Relaxed point defects in TaLi3Mn2O6 (Fddd)

Each is one defect in a periodic cell, named by the atoms that it adds and removes. Nearby atoms may have rearranged, and its site needn't be the most stable one. Unless it was free, the lattice is the bulk crystal's, which may come from another functional.

One O vacancy (Li24Mn16O47Ta8), relaxed in r2SCAN+U:
95
Lattice="0 -4.4649 -8.9581 5.9347 -8.9299 0 0 -22.3247 -8.9581" pbc="T T T"
Ta 3.715 -30.142 -15.669
O 3.713 -28.15 -15.682
Ta 0.742 -25.664 -15.682
O 5.125 -30.089 -14.257
O 5.254 -25.685 -14.282
O 2.159 -25.605 -14.284
O 2.271 -21.268 -14.282
Li 2.221 -27.924 -14.228
Mn 2.114 -23.46 -14.2
Li 5.136 -32.357 -14.149
Mn 5.175 -27.878 -14.098
Mn 3.701 -25.646 -12.78
Mn 0.743 -21.198 -12.765
Li 3.696 -21.269 -12.655
O 3.644 -27.849 -12.599
O 3.76 -23.465 -12.601
O 0.676 -23.407 -12.588
O 0.808 -18.976 -12.606
Li 0.74 -16.723 -12.649
O 5.198 -30.366 -11.19
Li 5.195 -27.798 -11.172
O 2.225 -25.876 -11.196
O 5.189 -25.448 -11.191
Li 2.226 -23.51 -11.215
Ta 5.181 -23.443 -11.198
O 5.192 -21.445 -11.198
O 2.229 -20.947 -11.203
Ta 2.229 -18.951 -11.215
Li 5.198 -18.885 -11.203
O 2.227 -16.943 -11.198
Li 2.221 -14.57 -11.191
O 3.657 -27.906 -9.789
O 0.685 -23.466 -9.786
O 3.769 -23.4 -9.789
Li 0.746 -21.161 -9.755
O 3.654 -18.98 -9.805
O 0.813 -18.923 -9.805
O 0.676 -14.536 -9.793
O 3.778 -14.472 -9.784
Li 0.744 -12.277 -9.756
O 0.808 -9.995 -9.796
Li 3.721 -25.715 -9.726
Li 3.712 -16.732 -9.741
Mn 3.712 -21.193 -9.641
Mn 0.745 -16.73 -9.61
Mn 3.717 -12.245 -9.627
Mn 0.75 -7.8 -9.614
Mn 2.233 -23.425 -8.281
Mn 5.215 -18.955 -8.298
Mn 2.245 -14.484 -8.291
Mn 5.301 -27.919 -8.195
Li 5.182 -23.387 -8.174
Li 2.287 -18.953 -8.244
Li 5.194 -14.544 -8.152
Li 2.244 -10.012 -8.172
O 5.149 -25.73 -8.096
O 2.155 -21.19 -8.112
O 5.255 -21.171 -8.125
O 5.132 -16.761 -8.111
O 2.296 -16.697 -8.121
O 2.167 -12.293 -8.12
O 5.26 -12.202 -8.119
O 2.301 -7.792 -8.114
Li 3.708 -21.037 -6.726
O 3.703 -18.762 -6.733
Ta 3.705 -16.749 -6.71
Li 0.744 -16.507 -6.711
O 3.707 -14.757 -6.704
O 0.743 -14.288 -6.718
Ta 0.742 -12.267 -6.722
Li 3.711 -12.1 -6.718
O 0.743 -10.28 -6.719
O 3.718 -9.831 -6.695
Li 0.743 -7.695 -6.71
O 0.742 -5.407 -6.718
Li 5.176 -18.954 -5.259
O 5.12 -16.723 -5.305
Li 2.242 -14.442 -5.269
O 5.266 -12.257 -5.336
O 2.164 -12.24 -5.322
O 2.287 -7.833 -5.309
Mn 5.194 -14.498 -5.151
Mn 2.201 -10.021 -5.135
Mn 3.711 -12.256 -3.815
Mn 0.735 -7.796 -3.797
O 3.651 -14.441 -3.653
Li 3.709 -7.8 -3.678
Li 0.742 -3.324 -3.689
O 3.77 -10.065 -3.63
O 0.674 -10.019 -3.635
O 0.803 -5.586 -3.638
O 5.194 -12.044 -2.235
Ta 5.198 -10.035 -2.221
O 2.228 -7.555 -2.237
Ta 2.235 -5.559 -2.232
